Relaxed structures from a DFT study of these cases:
- Ga on In's site with added H near the interface of amorphous HfO2 on amorphous In2O3
- Ga on In's site near the interface of amorphous HfO2 on amorphous In2O3

They can include metastable forms and reference structures, such as a clean host or a free molecule. Learned potentials proposed many of the starting structures, and made any amorphous part.

A periodic cell (GaHHf40In51O158, charge +1), relaxed in r2SCAN:
251
Lattice="11 0 0 0 11 0 0 0 26.2338" pbc="T T T"
O 10.872 9.515 0.003
Hf 7.715 8.129 0.236
Hf 5.645 5.456 0.344
O 9.532 7.172 0.282
O 5.806 9.445 0.294
O 10.97 4.594 0.423
O 1.05 0.879 0.548
O 3.928 6.399 0.505
In 9.814 0.244 0.646
In 1.814 5.689 0.566
O 7.723 0.881 0.745
O 2.718 3.689 0.989
O 2.738 9.749 1.082
In 4.176 8.291 1.291
In 5.734 0.339 1.414
In 0.755 2.923 1.379
O 3.797 1.3 1.605
O 6.604 7.093 1.63
O 8.663 9.37 1.673
O 9.894 2.013 1.885
In 10.755 8.354 1.876
O 1.577 7.312 2.025
In 7.924 2.892 2.058
O 5.631 4.585 2.127
In 2.117 0.208 2.435
O 6.125 2.012 2.66
In 4.219 3.085 2.71
O 1.049 4.841 2.888
O 0.201 10.238 3.046
O 8.288 4.726 3.082
O 1.38 2.019 3.269
O 4.279 7.559 3.294
O 5.673 10.222 3.282
In 7.52 9.222 3.358
In 6.54 5.954 3.452
In 10.178 5.395 3.609
In 2.407 6.488 3.74
O 10.063 7.517 3.734
In 10.313 1.489 3.905
O 8.279 2.022 4.121
O 3.55 4.555 4.172
O 7.18 7.605 4.516
O 2.7 10.636 4.481
In 6.384 0.99 4.614
In 1.613 3.671 4.636
O 4.402 2.044 4.67
In 4.257 9.105 4.748
O 10.466 3.486 4.761
In 0.818 9.647 5.001
O 7.908 10.431 5.015
O 2.267 8.107 5.205
O 6.466 5.029 5.421
In 8.345 3.638 5.517
O 1.343 5.651 5.559
In 8.978 7.611 5.647
O 10.745 0.54 5.682
O 9.262 5.581 5.684
In 4.846 3.743 5.836
In 3.269 0.914 6.134
O 5.121 10.708 6.143
O 6.766 2.395 6.279
O 1.934 2.635 6.412
O 4.668 7.935 6.504
O 10.394 8.976 6.458
In 9.021 10.638 6.702
In 2.711 6.79 6.916
In 10.829 5.097 7.002
In 6.074 6.408 7.089
O 4.243 5.239 7.249
O 7.595 8.027 7.218
O 9.745 3.262 7.445
In 0.375 1.727 7.453
O 4.281 2.364 7.497
O 1.935 10.965 7.584
In 5.747 9.419 7.747
In 6.104 1.509 8.056
O 1.625 5.082 8.147
O 10.22 0.243 8.349
O 10.208 6.611 8.314
O 7.466 10.826 8.258
In 3.012 3.654 8.522
O 1.808 7.803 8.47
In 0.434 9.32 8.49
O 7.341 5.378 8.603
O 4.789 0.043 9.037
O 5.755 7.737 9.002
In 8.37 7.288 9.063
O 1.482 2.258 9.323
In 8.791 3.72 9.328
O 6.937 2.691 9.488
In 2.608 0.432 9.566
O 9.633 9.021 9.627
In 0.894 6.189 9.719
In 8.87 0.037 9.974
In 6.07 4.552 10.119
O 10.453 4.589 10.149
O 4.103 4.127 10.19
O 1.347 10.002 10.402
Ga 4.857 7.62 10.561
O 9.418 1.954 10.68
O 3.122 6.978 10.851
In 5.194 0.238 11.104
In 0.364 2.947 11.09
O 7.974 7.497 11.09
O 4.49 9.286 11.257
O 3.427 1.197 11.367
O 7.729 4.425 11.429
O 5.57 6.171 11.537
O 0.515 7.198 11.465
O 1.647 4.617 11.646
In 9.785 8.323 11.733
In 2.165 8.638 11.747
O 6.885 0.812 12.013
In 3.616 5.24 11.998
O 9.013 10.276 11.987
In 8.21 2.651 12.4
H 5.259 9.016 12.548
In 7.511 6.185 12.63
O 0.89 1.595 12.723
O 10.184 3.672 12.931
In 0.091 5.532 12.859
In 2.938 2.251 13.138
O 4.471 3.625 13.115
In 10.518 0.029 13.246
O 0.231 9.105 13.304
O 9.459 6.896 13.368
O 5.843 8.841 13.354
In 7.374 10.28 13.406
O 3.092 8.84 13.589
O 9.161 1.492 13.952
O 7.078 3.28 14.136
O 3.955 6.012 14.158
O 1.624 3.792 14.268
O 3.645 0.883 14.547
O 6.698 5.963 14.52
Hf 0.066 2.626 14.609
O 0.734 6.355 14.691
O 8.728 9.263 14.732
Hf 5.386 4.264 14.817
In 2.196 10.316 14.771
Hf 4.472 8 14.856
O 0.501 0.526 15.116
Hf 10.438 7.993 15.098
O 6.867 0.345 15.163
Hf 2.379 5.439 15.502
Hf 7.91 2.18 15.647
O 9.605 3.595 15.642
O 1.186 8.757 15.738
O 3.589 3.818 15.934
O 6.159 8.349 15.882
O 3.813 9.685 16.094
Hf 4.882 0.575 16.203
O 9.247 6.494 16.244
O 5.88 2.556 16.306
Hf 7.186 6.79 16.441
O 3.306 7.108 16.362
O 9.131 0.81 16.583
O 0.832 2.431 16.626
Hf 8.086 10.05 16.552
O 5.727 5.322 16.684
O 10.056 9.381 16.929
Hf 9.387 4.699 17.298
O 1.691 5.016 17.349
Hf 0.076 0.721 17.403
Hf 2.251 8.487 17.423
O 8.025 3.198 17.509
O 6.212 10.66 17.468
O 3.626 1.142 17.611
Hf 2.538 3.095 17.657
O 7.853 8.325 17.766
O 1.51 10.375 17.893
Hf 6.224 3.958 18.015
O 0.636 7.451 18.135
O 7.654 5.593 18.238
O 4.376 3.419 18.559
O 10.587 4.421 18.803
Hf 9.92 8.588 18.826
O 8.444 10.364 18.817
O 10.074 1.519 19.043
O 1.49 1.646 18.959
Hf 6.54 9.653 19.145
O 3.178 9.028 19.21
Hf 2.909 0.131 19.39
Hf 1.181 5.799 19.377
O 5.824 7.816 19.37
O 3.116 6.266 19.536
O 2.112 3.874 19.635
O 9.052 7.159 19.91
O 4.958 10.728 19.909
Hf 0.226 2.896 20.139
O 6.125 4.445 20.08
Hf 7.141 6.377 20.213
O 10.48 9.878 20.251
Hf 8.927 0.575 20.435
Hf 4.082 3.643 20.532
Hf 4.01 7.634 20.513
O 7.197 1.78 20.602
O 0.494 7.401 20.642
O 3.647 1.684 20.804
O 7.173 10.22 21.068
O 0.275 4.886 21.187
O 1.914 10.732 21.213
O 9.574 2.458 21.347
O 8.42 5.111 21.297
O 5.473 6.622 21.494
Hf 5.623 0.759 21.551
Hf 0.837 9.075 21.729
Hf 7.439 3.471 21.844
Hf 9.895 6.506 21.846
O 1.08 2.444 21.997
O 3.19 4.713 21.97
O 7.79 7.574 21.995
O 2.774 8.051 22.04
O 5.366 2.834 22.155
O 9.325 0.099 22.383
O 10.006 8.5 22.638
O 4.251 10.895 22.731
Hf 2.479 1.056 22.817
Hf 8.046 9.536 22.893
Hf 1.321 4.428 23.021
O 6.451 4.775 23.201
O 0.66 6.444 23.193
Hf 10.23 1.766 23.292
Hf 6.463 6.8 23.371
O 6.777 0.322 23.521
O 8.217 2.777 23.528
Hf 4.432 4.399 23.622
O 6.151 8.832 23.638
O 0.823 0.58 23.841
O 2.988 2.82 23.808
O 1.149 9.025 23.816
O 9.23 6.259 23.904
O 4.539 6.443 23.933
O 10.765 3.631 24.016
Hf 2.61 7.302 24.006
O 2.499 5.217 24.507
Hf 5.026 10.297 24.545
Hf 10.466 7.857 24.69
O 8.58 8.999 24.8
O 3.154 0.445 24.854
O 3.509 8.906 24.947
O 9.355 1.116 25.028
Hf 7.426 1.765 25.111
In 9.4 4.719 25.318
O 6.889 6.568 25.394
O 4.998 3.871 25.505
Hf 1.749 10.142 25.515
O 5.489 1.107 25.6
O 1.263 7.341 25.601
In 3.556 2.25 25.88
O 7.812 3.62 26.2

A periodic cell (GaHHf40In51O158, charge +3), relaxed in r2SCAN:
251
Lattice="11 0 0 0 11 0 0 0 26.2338" pbc="T T T"
O 10.904 9.518 0.028
Hf 5.41 5.523 0.176
Hf 7.733 8.235 0.245
O 9.522 7.22 0.302
O 5.849 9.524 0.255
O 10.94 4.592 0.43
In 9.823 0.246 0.621
O 1.095 0.857 0.552
O 3.795 6.55 0.592
O 7.729 0.904 0.733
In 1.719 5.746 0.725
O 2.714 3.724 0.974
O 2.805 9.705 1.148
In 5.737 0.391 1.387
In 0.766 2.905 1.354
In 4.365 8.364 1.471
O 3.791 1.317 1.587
O 8.669 9.43 1.714
O 6.554 7.478 1.846
O 9.925 1.995 1.871
In 10.662 8.409 1.942
In 7.954 2.854 1.982
O 5.566 4.708 1.981
O 1.417 7.327 2.18
In 2.148 0.183 2.468
O 6.112 2.087 2.64
In 4.22 3.128 2.653
O 1.017 4.806 2.877
O 8.241 4.666 3.103
O 0.191 10.252 3.112
O 5.595 10.198 3.236
O 1.362 1.981 3.264
In 7.399 9.066 3.339
In 6.494 5.951 3.377
O 4.221 7.537 3.442
In 10.15 5.383 3.586
O 9.868 7.48 3.732
In 2.363 6.489 3.821
In 10.319 1.413 3.896
O 8.281 1.915 4.053
O 3.515 4.522 4.143
In 6.351 0.927 4.539
O 2.662 10.575 4.521
O 4.344 1.977 4.632
In 1.603 3.606 4.61
O 7.037 7.514 4.67
O 10.437 3.467 4.779
In 4.206 9.081 4.883
O 7.841 10.331 4.961
In 0.776 9.608 5.061
In 8.244 3.612 5.319
O 6.371 4.936 5.289
O 2.205 8.074 5.354
O 1.318 5.582 5.556
O 10.707 0.479 5.72
O 9.171 5.506 5.696
In 8.911 7.547 5.677
In 4.761 3.684 5.791
In 3.199 0.886 6.135
O 6.715 2.384 6.178
O 5.068 10.698 6.227
O 1.832 2.549 6.407
O 10.317 8.893 6.502
In 8.977 10.597 6.644
O 4.598 7.925 6.662
In 6.03 6.365 6.826
In 10.793 4.829 6.884
In 2.626 6.72 7.016
O 4.226 5.216 7.211
O 7.448 7.882 7.336
In 0.358 1.558 7.543
O 4.223 2.373 7.485
O 9.714 3.037 7.465
O 1.898 10.884 7.642
In 6.028 1.383 7.842
In 5.644 9.369 7.929
O 1.573 4.965 8.128
O 7.42 10.78 8.082
O 10.223 6.425 8.158
O 10.165 0.017 8.433
O 7.315 5.214 8.537
In 3.013 3.629 8.576
In 0.43 9.241 8.568
O 1.748 7.655 8.664
In 8.449 7.018 8.936
O 4.728 0.088 9.067
In 8.693 3.427 9.276
O 1.514 2.187 9.375
O 5.295 8.032 9.463
In 2.678 0.367 9.63
O 6.647 2.488 9.552
In 0.682 5.996 9.687
O 9.553 8.711 9.759
In 8.685 10.775 9.97
O 10.296 4.419 10.102
In 6.106 4.608 10.108
O 4.124 4.438 10.178
H 3.799 7.38 10.324
O 1.392 9.949 10.441
O 9.319 1.793 10.619
O 6.772 10.173 10.787
In 5.6 0.968 10.868
O 7.667 7.325 10.94
In 0.304 2.839 11.076
Ga 5.946 8.501 11.075
O 3.489 7.251 11.249
O 3.609 1.269 11.324
O 7.686 4.247 11.419
O 1.583 4.634 11.448
O 6.499 6.521 11.463
O 0.458 7.087 11.457
In 9.694 8.242 11.839
In 1.942 8.583 11.884
In 3.479 5.256 12.012
O 9.044 10.253 12.056
In 8.311 2.539 12.414
O 6.697 1.248 12.565
O 0.923 1.58 12.759
O 10.169 3.68 12.904
In 0.187 5.476 12.92
O 5.809 8.795 12.9
In 3.019 2.23 13.079
O 4.52 3.71 13.079
In 7.72 5.552 13.101
O 9.381 6.757 13.294
O 0.217 8.968 13.297
In 7.213 10.322 13.287
O 3.158 9.046 13.488
In 10.409 10.886 13.492
O 3.684 6.143 13.927
O 9.266 1.565 14.038
O 1.62 3.932 14.142
O 7.317 3.673 14.248
O 6.248 6.149 14.462
Hf 4.604 7.988 14.528
O 3.69 0.992 14.585
Hf 0.148 2.636 14.594
O 8.882 9.427 14.641
O 0.634 6.348 14.791
In 2.292 10.401 14.801
Hf 5.353 4.227 14.89
O 6.948 0.361 15.163
O 0.548 0.529 15.163
Hf 10.445 8.027 15.193
Hf 2.378 5.529 15.497
O 6.291 8.514 15.525
Hf 7.998 2.19 15.658
O 9.722 3.607 15.689
O 1.221 8.819 15.722
O 3.574 3.874 15.873
O 9.028 6.476 16.108
O 3.886 9.735 16.083
Hf 4.946 0.585 16.214
O 5.928 2.594 16.203
O 3.447 7.167 16.207
Hf 7.057 6.884 16.445
Hf 8.091 10.034 16.522
O 9.198 0.788 16.61
O 0.966 2.479 16.561
O 5.738 5.302 16.711
O 9.936 9.057 16.944
Hf 9.364 4.766 17.288
Hf 2.414 8.541 17.347
Hf 0.163 0.838 17.431
O 1.815 5.081 17.372
O 8.067 3.214 17.504
O 6.309 10.789 17.501
O 3.654 1.155 17.601
Hf 2.603 3.132 17.663
O 7.496 8.376 17.69
O 1.45 10.354 17.931
Hf 6.298 3.991 18.07
O 0.812 7.473 18.103
O 7.656 5.638 18.269
O 4.441 3.433 18.532
O 10.636 4.501 18.74
O 8.57 10.264 18.817
O 1.519 1.688 18.932
O 10.095 1.589 19.025
Hf 10.19 8.633 18.974
Hf 6.594 9.676 19.142
O 3.232 9.03 19.189
Hf 2.951 0.141 19.399
Hf 1.273 5.842 19.354
O 5.828 7.872 19.506
O 2.155 3.897 19.615
O 3.21 6.26 19.614
O 9.06 7.292 19.865
O 4.984 10.749 19.898
Hf 0.243 2.966 20.128
O 6.14 4.506 20.1
Hf 7.154 6.444 20.261
Hf 8.964 0.593 20.415
O 10.581 10.008 20.357
Hf 4.111 3.678 20.513
O 7.226 1.817 20.559
O 0.49 7.532 20.593
Hf 4.048 7.662 20.599
O 3.677 1.713 20.775
O 7.217 10.259 21.048
O 0.323 4.968 21.144
O 2.009 10.723 21.216
O 9.598 2.509 21.323
O 8.468 5.161 21.279
Hf 5.652 0.791 21.53
O 5.495 6.644 21.623
Hf 7.493 3.497 21.818
Hf 0.899 9.132 21.83
Hf 9.908 6.577 21.851
O 1.109 2.491 21.963
O 3.22 4.73 21.954
O 7.833 7.603 21.994
O 5.401 2.871 22.125
O 2.78 8.025 22.123
O 9.301 0.16 22.372
O 10.029 8.557 22.674
O 4.287 10.931 22.719
Hf 2.507 1.083 22.807
Hf 8.057 9.583 22.896
Hf 1.33 4.471 23
O 6.523 4.771 23.226
O 0.584 6.46 23.223
Hf 10.252 1.787 23.27
O 6.797 0.318 23.498
O 8.237 2.766 23.49
Hf 6.614 6.777 23.464
Hf 4.47 4.399 23.568
O 0.827 0.56 23.741
O 6.197 8.812 23.664
O 3.016 2.83 23.792
O 9.105 6.317 23.908
O 1.185 9.008 23.897
O 10.773 3.666 23.988
Hf 2.663 7.302 24.109
O 4.681 6.38 24.177
O 2.538 5.237 24.441
Hf 5.054 10.307 24.532
Hf 10.474 7.888 24.73
O 3.148 0.438 24.845
O 8.603 9.067 24.824
O 9.386 1.125 25.009
O 3.559 8.919 24.961
Hf 7.449 1.771 25.081
In 9.4 4.733 25.288
O 4.971 3.847 25.466
O 5.497 1.136 25.564
O 6.9 6.597 25.564
O 1.264 7.313 25.639
Hf 1.816 10.114 25.596
In 3.537 2.249 25.859
O 7.872 3.571 26.149

A periodic cell (GaHHf40In51O158, charge +2, net moment 1 μB), relaxed in r2SCAN:
251
Lattice="11 0 0 0 11 0 0 0 26.2338" pbc="T T T"
O 10.884 9.484 0.036
Hf 7.711 8.154 0.21
Hf 5.544 5.505 0.316
O 9.517 7.175 0.308
O 5.846 9.494 0.263
O 10.963 4.546 0.458
In 1.824 5.624 0.523
In 9.793 0.206 0.607
O 1.082 0.791 0.561
O 3.857 6.468 0.591
O 7.729 0.877 0.722
O 2.701 3.649 0.992
O 2.721 9.572 1.207
In 0.75 2.806 1.276
In 5.756 0.36 1.392
In 4.386 8.317 1.441
O 3.793 1.251 1.593
O 6.468 7.241 1.667
O 8.64 9.373 1.683
O 9.901 1.95 1.865
In 10.649 8.386 1.92
In 7.944 2.888 2.028
O 5.571 4.625 2.095
O 1.465 7.222 2.114
In 2.141 0.162 2.475
O 6.121 2.034 2.639
In 4.198 3.066 2.692
O 1.085 5.083 2.869
O 8.259 4.764 2.988
O 0.213 10.212 3.09
O 1.389 2.046 3.22
O 5.62 10.177 3.229
In 6.509 5.948 3.439
O 4.263 7.548 3.44
In 7.472 9.182 3.36
In 10.133 5.398 3.586
O 10.022 7.509 3.756
In 10.309 1.452 3.89
In 2.457 6.487 3.885
O 8.277 2.038 4.093
O 3.51 4.52 4.172
O 7.167 7.572 4.532
O 2.68 10.59 4.511
In 6.355 0.972 4.567
O 4.354 2.013 4.641
O 10.477 3.495 4.622
In 1.593 3.649 4.647
In 4.256 9.093 4.902
O 7.904 10.453 4.942
In 0.804 9.629 5.072
O 2.258 8.084 5.344
O 6.431 5.011 5.393
In 8.317 3.607 5.511
O 1.321 5.6 5.603
O 10.714 0.51 5.683
O 9.261 5.512 5.675
In 8.966 7.545 5.678
In 4.81 3.721 5.817
In 3.209 0.895 6.142
O 6.697 2.408 6.211
O 5.106 10.71 6.174
O 1.822 2.573 6.416
O 10.374 8.918 6.494
O 4.646 7.935 6.694
In 8.999 10.593 6.67
In 10.785 4.962 7.035
In 2.65 6.735 7.041
In 6.05 6.349 7.095
O 4.215 5.214 7.241
O 7.573 7.891 7.226
O 9.637 3.129 7.376
In 0.339 1.596 7.536
O 4.212 2.357 7.461
O 1.89 10.894 7.594
In 6.014 1.387 7.866
In 5.737 9.353 7.946
O 7.418 10.79 8.085
O 1.588 5.035 8.164
O 10.157 6.519 8.3
O 10.139 0.112 8.402
In 2.97 3.605 8.558
O 7.305 5.207 8.581
In 0.393 9.252 8.588
O 1.798 7.696 8.677
O 4.715 10.989 9.001
In 8.328 7.169 9.073
In 8.658 3.465 9.321
O 5.92 7.738 9.256
O 1.501 2.172 9.356
In 2.666 0.358 9.599
O 6.63 2.447 9.571
O 9.585 8.86 9.708
In 0.696 6.019 9.771
O 10.409 4.33 9.951
In 8.661 10.813 10.011
H 3.113 7.518 10.072
O 4.042 4.237 10.182
In 6.024 4.584 10.151
O 1.343 10 10.412
O 9.296 1.824 10.635
In 5.604 0.812 10.835
O 6.707 9.983 10.805
O 3.364 7.485 11.019
In 0.335 2.861 11.103
Ga 6.053 8.038 11.099
O 7.901 7.337 11.164
O 3.635 1.169 11.297
O 7.745 4.309 11.353
O 1.631 4.77 11.495
O 0.417 7.159 11.476
O 5.662 6.13 11.597
In 9.666 8.284 11.841
In 3.634 5.452 11.927
In 1.879 8.688 11.921
O 9.013 10.292 12.082
In 8.273 2.616 12.445
O 6.717 1.207 12.489
O 1.034 1.661 12.771
In 7.551 5.913 12.762
O 10.213 3.686 12.865
O 5.832 8.592 12.917
In 3.088 2.258 12.999
In 0.19 5.519 12.972
O 4.479 3.771 13.115
In 7.121 10.251 13.187
O 0.207 9.02 13.321
O 9.418 6.789 13.404
O 3.175 9.16 13.46
In 10.256 10.838 13.647
O 3.647 6.279 13.917
O 9.275 1.606 14.037
O 7.258 3.485 14.238
O 1.582 4.019 14.205
O 6.394 6.046 14.493
O 3.701 1.041 14.579
Hf 0.168 2.665 14.564
Hf 4.543 8.069 14.556
O 8.836 9.393 14.635
O 0.672 6.389 14.849
In 2.267 10.473 14.773
Hf 5.433 4.194 14.852
O 6.92 0.327 15.124
O 0.53 0.565 15.17
Hf 10.429 7.982 15.186
Hf 2.425 5.532 15.478
O 6.28 8.485 15.551
Hf 7.989 2.162 15.662
O 9.715 3.594 15.69
O 1.207 8.871 15.707
O 3.602 3.881 15.892
O 3.873 9.752 16.042
Hf 4.945 0.608 16.193
O 9.063 6.473 16.179
O 5.926 2.565 16.276
O 3.455 7.189 16.254
Hf 7.063 6.845 16.42
Hf 8.052 9.995 16.493
O 9.189 0.733 16.598
O 0.969 2.493 16.571
O 5.737 5.284 16.715
O 9.919 9.051 16.934
Hf 9.373 4.743 17.282
Hf 2.382 8.563 17.307
Hf 0.147 0.854 17.416
O 1.831 5.094 17.381
O 8.071 3.197 17.515
O 6.293 10.772 17.491
O 3.643 1.143 17.603
Hf 2.612 3.155 17.641
O 7.509 8.358 17.699
O 1.421 10.376 17.943
Hf 6.289 3.963 18.059
O 0.801 7.482 18.097
O 7.648 5.615 18.277
O 4.436 3.415 18.564
O 10.643 4.494 18.753
O 8.559 10.262 18.834
O 1.512 1.701 18.945
Hf 10.164 8.632 18.944
O 10.082 1.592 19.028
Hf 6.593 9.676 19.129
O 3.214 9.044 19.166
Hf 1.272 5.843 19.331
Hf 2.936 0.158 19.378
O 5.826 7.874 19.488
O 2.152 3.906 19.635
O 3.208 6.242 19.637
O 9.068 7.273 19.873
O 4.973 10.747 19.903
Hf 0.244 2.966 20.122
O 6.144 4.486 20.112
Hf 7.157 6.429 20.219
Hf 8.965 0.585 20.418
O 10.57 9.998 20.35
Hf 4.1 3.696 20.528
O 7.225 1.812 20.582
O 0.492 7.525 20.586
Hf 4.037 7.688 20.552
O 3.679 1.721 20.788
O 7.203 10.257 21.061
O 0.307 4.961 21.165
O 1.997 10.74 21.224
O 9.604 2.501 21.334
O 8.456 5.162 21.287
Hf 5.637 0.794 21.518
O 5.482 6.634 21.56
Hf 7.477 3.502 21.824
Hf 9.918 6.566 21.834
Hf 0.891 9.134 21.802
O 1.113 2.498 21.983
O 3.21 4.725 22.012
O 7.826 7.597 22.003
O 2.793 8.072 22.094
O 5.394 2.866 22.15
O 9.305 0.15 22.383
O 10.032 8.544 22.669
O 4.287 10.945 22.74
Hf 2.499 1.079 22.814
Hf 8.056 9.572 22.891
Hf 1.329 4.467 23.002
O 6.499 4.774 23.229
O 0.673 6.487 23.189
Hf 10.255 1.792 23.267
Hf 6.51 6.796 23.388
O 6.809 0.313 23.537
O 8.24 2.785 23.508
Hf 4.475 4.384 23.617
O 6.176 8.826 23.654
O 0.826 0.574 23.762
O 3.037 2.808 23.829
O 9.237 6.283 23.912
O 1.176 9.02 23.886
O 10.789 3.657 24.018
O 4.59 6.412 24.044
Hf 2.648 7.3 24.049
O 2.491 5.218 24.53
Hf 5.048 10.309 24.534
Hf 10.479 7.867 24.71
O 8.599 9.028 24.82
O 3.143 0.404 24.887
O 9.394 1.139 25.019
O 3.55 8.897 24.968
Hf 7.454 1.766 25.081
In 9.404 4.718 25.312
O 6.907 6.559 25.447
O 4.979 3.888 25.529
O 5.497 1.138 25.577
O 1.275 7.33 25.646
Hf 1.814 10.06 25.6
In 3.582 2.226 25.869
O 7.851 3.587 26.181

A periodic cell (GaHHf40In51O158, charge +2, net moment 1 μB), relaxed in r2SCAN:
251
Lattice="11 0 0 0 11 0 0 0 26.2338" pbc="T T T"
O 10.895 9.508 0.047
Hf 7.711 8.205 0.206
O 5.87 9.524 0.236
Hf 5.532 5.547 0.32
O 9.52 7.191 0.294
O 10.975 4.583 0.474
In 9.795 0.233 0.597
O 1.094 0.809 0.568
In 1.834 5.674 0.56
O 3.87 6.535 0.633
O 7.733 0.915 0.717
O 2.707 3.687 0.997
O 2.764 9.591 1.224
In 0.76 2.83 1.274
In 5.764 0.389 1.377
In 4.45 8.373 1.533
O 3.8 1.282 1.585
O 6.503 7.308 1.712
O 8.664 9.409 1.668
O 9.914 1.975 1.856
In 10.653 8.413 1.937
In 7.954 2.915 2.031
O 5.583 4.667 2.097
O 1.475 7.264 2.158
In 2.164 0.18 2.486
O 6.127 2.058 2.635
In 4.205 3.105 2.678
O 1.093 5.121 2.878
O 8.238 4.766 3.066
O 5.619 10.13 3.146
O 0.242 10.216 3.109
O 1.399 2.061 3.221
In 7.489 9.162 3.338
In 6.475 5.992 3.478
O 4.314 7.536 3.509
In 10.137 5.412 3.595
O 9.96 7.512 3.738
In 10.322 1.461 3.88
In 2.478 6.509 3.916
O 8.296 2.044 4.075
O 3.518 4.562 4.167
In 6.36 0.981 4.536
O 2.716 10.572 4.497
O 4.321 2.069 4.597
O 10.499 3.51 4.618
In 1.617 3.66 4.647
O 7.148 7.612 4.591
O 7.941 10.472 4.873
In 4.324 9.098 4.976
In 0.854 9.638 5.097
O 6.427 5.056 5.42
O 2.301 8.086 5.394
In 8.306 3.634 5.468
O 1.336 5.601 5.622
O 10.74 0.505 5.667
O 9.281 5.508 5.708
In 8.949 7.533 5.7
In 4.826 3.739 5.802
In 3.228 0.91 6.094
O 5.157 10.819 6.063
O 6.696 2.442 6.166
O 1.82 2.581 6.433
O 10.385 8.891 6.474
In 9.027 10.587 6.609
O 4.707 8.009 6.778
In 10.816 4.894 7.033
In 2.665 6.725 7.074
O 4.208 5.209 7.243
In 6.029 6.343 7.164
O 9.661 3.058 7.35
O 7.607 7.835 7.334
O 4.234 2.347 7.419
In 0.352 1.538 7.532
O 1.899 10.858 7.522
In 6.008 1.305 7.755
O 7.464 10.78 7.993
O 1.607 4.996 8.181
In 5.881 9.247 8.187
O 10.259 6.504 8.277
O 10.172 0.017 8.389
In 2.95 3.527 8.51
O 7.347 5.084 8.562
In 0.361 9.135 8.581
O 1.833 7.655 8.729
O 4.689 10.923 8.885
In 8.427 6.982 9.082
In 8.657 3.332 9.275
O 5.774 7.426 9.256
O 1.516 2.088 9.363
In 2.652 0.239 9.53
O 6.635 2.308 9.519
O 9.593 8.757 9.74
In 0.725 5.954 9.798
O 10.39 4.269 9.894
In 8.682 10.707 9.967
In 6.024 4.473 10.101
O 4.05 4.066 10.161
H 3.178 7.383 10.169
O 6.695 9.749 10.365
O 1.327 9.917 10.411
O 9.311 1.708 10.623
In 5.649 0.602 10.721
Ga 6.097 7.82 11.046
In 0.325 2.83 11.085
O 7.914 7.139 11.132
O 3.32 7.32 11.134
O 3.676 0.859 11.268
O 7.738 4.158 11.293
O 1.596 4.692 11.485
O 0.382 7.088 11.509
O 5.657 5.954 11.646
In 3.612 5.239 11.896
In 9.611 8.197 11.861
In 1.849 8.62 11.934
O 8.892 10.182 12.1
O 6.706 0.996 12.415
In 8.225 2.476 12.388
O 1.057 1.66 12.761
O 10.17 3.633 12.826
In 7.589 5.686 12.783
O 5.848 8.584 12.755
In 3.155 1.996 12.898
In 0.152 5.472 13.008
O 4.45 3.557 13.07
O 0.161 8.999 13.331
O 9.364 6.721 13.422
In 7.097 10.161 13.385
O 3.154 8.957 13.536
In 10.232 10.826 13.604
O 9.229 1.582 14.024
O 3.773 5.928 13.963
O 7.211 3.58 14.149
O 1.445 4.098 14.258
Hf 4.649 7.779 14.33
O 6.33 6.147 14.425
O 3.734 0.903 14.554
Hf 0.145 2.649 14.554
O 8.792 9.415 14.703
Hf 5.292 4.246 14.793
O 0.673 6.473 14.828
In 2.284 10.377 14.808
O 0.533 0.544 15.136
O 6.909 0.389 15.172
Hf 10.407 8.012 15.229
O 6.123 8.522 15.443
Hf 2.362 5.548 15.517
Hf 7.944 2.259 15.624
O 9.676 3.639 15.655
O 1.155 8.896 15.774
O 3.537 3.869 15.888
O 3.413 7.265 16.107
O 5.884 2.655 16.222
O 9.036 6.529 16.173
Hf 4.899 0.642 16.263
Hf 7.03 6.931 16.378
O 3.709 9.945 16.375
O 9.187 0.852 16.605
O 0.938 2.503 16.562
Hf 8.085 10.129 16.575
O 5.694 5.377 16.652
O 9.894 9.102 16.982
Hf 9.346 4.79 17.267
Hf 2.415 8.598 17.326
Hf 0.131 0.877 17.435
O 1.812 5.136 17.405
O 8.023 3.269 17.482
O 6.3 10.885 17.534
O 7.383 8.451 17.624
O 3.635 1.282 17.669
Hf 2.575 3.172 17.669
Hf 6.241 4.062 18.011
O 1.338 10.366 18.046
O 0.784 7.497 18.119
O 7.609 5.694 18.234
O 4.393 3.566 18.549
O 10.61 4.532 18.746
O 8.542 10.298 18.834
O 10.057 1.629 19.034
O 1.476 1.733 18.95
Hf 10.23 8.69 18.981
Hf 6.561 9.723 19.145
O 3.189 9.055 19.217
Hf 2.907 0.185 19.39
Hf 1.249 5.883 19.354
O 5.814 7.918 19.51
O 2.119 3.936 19.652
O 3.196 6.264 19.654
O 9.06 7.342 19.843
O 4.947 10.786 19.906
Hf 0.216 3.011 20.128
O 6.151 4.532 20.087
Hf 7.157 6.474 20.212
Hf 8.944 0.626 20.43
O 10.546 10.06 20.407
Hf 4.086 3.762 20.527
O 7.21 1.853 20.591
O 0.488 7.589 20.614
Hf 4.027 7.707 20.581
O 3.671 1.778 20.771
O 7.186 10.3 21.061
O 0.286 5.018 21.17
O 1.998 10.789 21.23
O 9.582 2.552 21.335
O 8.449 5.215 21.283
Hf 5.613 0.85 21.513
O 5.491 6.653 21.572
Hf 7.468 3.549 21.819
Hf 9.9 6.627 21.846
Hf 0.888 9.195 21.841
O 1.095 2.555 21.988
O 3.197 4.775 22.021
O 7.829 7.645 21.995
O 5.379 2.925 22.14
O 2.786 8.105 22.117
O 9.271 0.211 22.397
O 10.028 8.597 22.691
O 4.278 10.997 22.742
Hf 2.485 1.129 22.822
Hf 8.045 9.621 22.899
Hf 1.313 4.518 23.015
O 6.5 4.806 23.244
O 0.645 6.526 23.217
Hf 10.241 1.845 23.267
Hf 6.533 6.825 23.397
O 6.8 0.348 23.543
O 8.222 2.818 23.5
Hf 4.47 4.427 23.622
O 6.176 8.857 23.646
O 0.802 0.605 23.722
O 3.029 2.851 23.838
O 9.198 6.334 23.907
O 1.181 9.055 23.91
O 10.771 3.711 24.027
O 4.603 6.448 24.062
Hf 2.657 7.337 24.07
O 2.49 5.259 24.539
Hf 5.049 10.343 24.531
Hf 10.482 7.908 24.722
O 8.604 9.079 24.827
O 3.125 0.434 24.887
O 9.395 1.189 25.023
O 3.562 8.933 24.962
Hf 7.452 1.812 25.083
In 9.407 4.791 25.342
O 4.973 3.93 25.536
O 6.901 6.603 25.467
O 5.492 1.178 25.572
Hf 1.839 10.067 25.64
O 1.289 7.374 25.668
In 3.581 2.256 25.87
O 7.86 3.631 26.19
